Relaxed structures from a DFT study of the aqueous cleavage of the Si-N bond of Si(NH2)2(OH)-N(SiH3)2 (a cluster model of silicon nitride) by acid hydrolysis with H3O⁺; 3 further explicit waters

They can include metastable forms and fragments. Learned potentials proposed many of the starting structures.

The reactants' complex (20 H, 3 N, 5 O and 3 Si atoms, charge +1, singlet), relaxed in B3LYP-D4 in a continuum of water:
31
pbc="F F F"
N 0.062 -1.295 -0.437
Si -1.158 -0.064 0.144
N -2.583 -0.587 -0.595
O -0.487 1.367 -0.217
N -1.298 -0.121 1.846
Si -0.523 1.116 2.821
Si -2.23 -1.417 2.573
O 0.799 1.662 -2.519
O 0.172 -0.922 -3.241
O 3.298 1.197 -1.647
O 2.632 -0.428 0.505
H -0.163 -2.255 -0.15
H 1.018 -1.077 -0.083
H -2.592 -0.941 -1.55
H -3.483 -0.183 -0.343
H -0.049 1.537 -1.098
H -0.76 0.773 4.243
H 0.938 1.155 2.569
H -1.089 2.458 2.552
H -1.978 -2.676 1.833
H -1.801 -1.577 3.981
H -3.686 -1.13 2.545
H 0.72 2.471 -3.046
H 1.757 1.586 -2.253
H 0.351 0.044 -3.157
H -0.698 -0.984 -3.664
H 0.118 -1.29 -1.486
H 3.126 0.65 -0.845
H 3.787 1.971 -1.327
H 3.295 -1.105 0.715
H 2.506 0.065 1.332

The products' complex (20 H, 3 N, 5 O and 3 Si atoms, charge +1, singlet), relaxed in B3LYP-D4 in a continuum of water:
31
pbc="F F F"
N 1.654 1.341 2.191
Si 0.361 -0.099 1.942
N -0.901 -1.561 1.686
O -0.529 0.952 1.031
N 0.45 0.528 -1.857
Si 2.015 -0.202 -2.082
Si -0.364 1.568 -2.99
O -1.433 -1.602 -1.255
O 1.483 -1.072 1.196
O -2.952 0.337 -0.022
O 0.2 -0.126 3.594
H 2.03 1.692 1.304
H 2.456 1.073 2.771
H -1.831 -1.374 2.077
H -1.043 -1.761 0.682
H -1.44 0.719 0.716
H 1.978 -1.665 -1.84
H 3.027 0.396 -1.175
H 2.414 0.037 -3.491
H -0.263 0.956 -4.337
H -1.786 1.688 -2.59
H 0.217 2.936 -3.056
H -1.624 -2.235 -1.963
H 0.218 0.747 -0.878
H -0.57 -2.43 2.116
H 1.217 2.144 2.656
H -3.596 -0.045 0.593
H 2.407 -0.789 1.149
H -2.619 -0.424 -0.551
H -0.764 -0.978 -1.62
H -0.413 -0.753 4.004

An intermediate (20 H, 3 N, 5 O and 3 Si atoms, charge +1, singlet), relaxed in B3LYP-D4 in a continuum of water:
31
pbc="F F F"
N -1.083 -0.532 0.062
Si 0.718 0.279 -0.226
N 2.482 1.125 -0.412
O 0.084 1.798 -0.181
N 0.842 -0.48 -1.803
Si 0.256 0.391 -3.189
Si 1.541 -2.068 -1.905
O -2.108 0.412 2.963
O 1.34 -0.553 1.051
O -0.273 -1.754 2.88
O -2.35 2.346 0.88
H -1.742 -0.248 -0.669
H -1.518 -0.28 0.957
H 3.233 0.438 -0.533
H 2.529 1.758 -1.215
H -2.98 0.101 3.256
H -1.184 0.726 -3.038
H 0.993 1.669 -3.373
H 0.434 -0.444 -4.399
H 1.506 -2.525 -3.313
H 0.789 -3.034 -1.062
H 2.95 -2.069 -1.432
H 0.197 -1.893 3.717
H -1.793 0.973 3.69
H 2.725 1.681 0.414
H -1.047 -1.555 0.032
H -3.128 2.143 0.338
H 0.754 -1.041 1.683
H -0.929 -1.047 3.066
H -0.843 1.962 0.127
H -2.395 1.718 1.634

An intermediate (20 H, 3 N, 5 O and 3 Si atoms, charge +1, singlet), relaxed in B3LYP-D4 in a continuum of water:
31
pbc="F F F"
N -0.011 -1.663 -0.334
Si 0.382 0 -0.566
N 0.633 -0.333 -2.491
O 1.931 0.603 -0.605
N -0.906 1.154 -0.818
Si -0.547 2.856 -0.76
Si -2.507 0.561 -1.156
O 2.449 -2.85 0.594
O -1.855 0.645 2.654
O 2.01 -1.178 2.702
O 0.362 0.273 1.301
H -0.497 -1.94 0.517
H -0.309 -2.244 -1.115
H 1.398 -0.99 -2.679
H 0.874 0.536 -2.978
H 2.281 0.953 0.227
H 0.199 3.301 -1.967
H 0.284 3.18 0.425
H -1.817 3.615 -0.686
H -2.467 -0.448 -2.246
H -3.126 -0.09 0.028
H -3.361 1.695 -1.578
H 2.309 -3.795 0.757
H -2.083 1.589 2.679
H 1.61 -2.53 0.179
H -2.625 0.218 2.244
H -0.198 -0.707 -2.96
H 2.818 -0.697 2.941
H 2.288 -1.846 2.024
H 0.99 -0.269 1.885
H -0.512 0.401 1.782

An intermediate (20 H, 3 N, 5 O and 3 Si atoms, charge +1, singlet), relaxed in B3LYP-D4 in a continuum of water:
31
pbc="F F F"
N 1.162 -1.879 -0.894
Si 0.57 -0.148 -0.23
N -0.065 1.651 0.195
O 2.162 0.411 -0.545
N 0.846 -0.575 1.494
Si 2.378 -0.2 2.202
Si -0.417 -1.373 2.368
O -2.052 1.45 -2.797
O -1.081 -0.659 -0.246
O -3.279 0.923 -0.419
O 0.218 0.292 -2.176
H 0.649 -2.659 -0.474
H 2.151 -2.025 -0.673
H -0.886 1.612 0.807
H -0.341 2.207 -0.62
H 2.307 1.358 -0.666
H 2.712 1.248 2.135
H 2.334 -0.557 3.646
H 3.514 -0.959 1.614
H -1.638 -0.543 2.544
H 0.082 -1.688 3.734
H -0.825 -2.668 1.761
H -0.649 0.744 -2.435
H -1.955 2.407 -2.924
H 0.64 2.197 0.699
H 1.072 -1.974 -1.91
H -2.606 1.346 -1.982
H -1.321 -1.36 -0.867
H -4.081 0.38 -0.459
H -2.538 0.288 -0.253
H 0.939 0.754 -2.632

An intermediate (20 H, 3 N, 5 O and 3 Si atoms, charge +1, singlet), relaxed in B3LYP-D4 in a continuum of water:
31
pbc="F F F"
N 0.555 1.741 0.273
Si -0.342 0.487 -0.934
N -0.035 1.789 -2.386
O -1.802 1.323 -0.525
N -0.649 -0.74 0.645
Si -0.705 -2.475 0.162
Si -2.047 -0.23 1.666
O 3.237 -0.83 0.517
O -1.03 -0.665 -2.013
O 1.519 -0.106 2.479
O 1.242 -0.181 -1.173
H 0.876 1.32 1.155
H 1.397 2.137 -0.157
H -0.122 2.77 -2.102
H 0.887 1.682 -2.82
H -2.578 1.128 -1.066
H -2.057 -2.78 -0.346
H -0.481 -3.246 1.41
H 0.359 -2.81 -0.797
H -3.317 -0.383 0.935
H -1.81 1.118 2.212
H -2.061 -1.191 2.801
H 2.538 -0.559 -0.136
H 3.977 -0.222 0.369
H -0.725 1.647 -3.129
H -0.051 2.527 0.526
H 2.266 -0.424 1.912
H -1.982 -0.624 -2.168
H 0.176 -0.654 1.277
H 1.512 -0.673 3.263
H 1.255 -0.873 -1.848

An intermediate (20 H, 3 N, 5 O and 3 Si atoms, charge +1, singlet), relaxed in B3LYP-D4 in a continuum of water:
31
pbc="F F F"
N -0.645 -1.362 -0.37
Si 0.005 0.272 -0.174
N -1.898 0.854 0.252
O 0.281 0.893 1.369
N 0.018 1.327 -1.579
Si -0.855 0.895 -3.018
Si 1.191 2.612 -1.652
O -0.763 -0.582 3.481
O -0.166 -2.558 1.909
O 2.351 -2.136 1.576
O 1.672 -0.255 -0.267
H -0.086 -1.969 -0.973
H -1.627 -1.483 -0.62
H -2.575 0.695 -0.5
H -2.274 0.393 1.087
H 1.218 0.884 1.618
H -0.322 -0.341 -3.648
H -2.29 0.657 -2.717
H -0.731 2.007 -3.991
H 2.405 2.24 -2.427
H 1.609 2.975 -0.278
H 0.591 3.801 -2.308
H -0.442 -2.109 0.982
H -1.71 -0.431 3.625
H -0.484 0.091 2.816
H -0.453 -1.882 2.616
H -1.911 1.859 0.444
H 2.851 -2.858 1.165
H 0.857 -2.513 1.875
H 2.212 -1.459 0.858
H 1.97 -0.517 -1.15

An intermediate (20 H, 3 N, 5 O and 3 Si atoms, charge +1, singlet), relaxed in B3LYP-D4 in a continuum of water:
31
pbc="F F F"
N 0.782 -0.203 2.643
Si 0.763 -0.233 0.659
N -0.56 -1.351 0.712
O 0.474 1.389 0.605
N 0.785 -0.261 -1.332
Si 1.647 -1.675 -2.047
Si 1.336 1.323 -2.019
O -1.994 -0.131 -2.128
O 2.36 -0.685 0.591
O -1.685 2.333 1.913
O -2.863 0.272 0.52
H 1.003 -1.106 3.08
H 1.471 0.468 2.998
H -0.691 -1.919 1.548
H -2.113 -0.359 0.693
H -2.44 0.1 -1.283
H 1.437 -2.859 -1.193
H 1.057 -1.905 -3.385
H 3.075 -1.327 -2.18
H 0.214 2.276 -2.041
H 1.739 1.02 -3.417
H 2.516 1.805 -1.283
H -0.22 -0.306 -1.623
H -2.148 0.628 -2.711
H -0.786 -1.918 -0.103
H -0.122 0.092 3.028
H -1.713 2.172 2.868
H 2.85 -0.875 1.403
H -0.246 1.786 1.161
H -2.262 1.638 1.514
H -3.667 -0.185 0.809
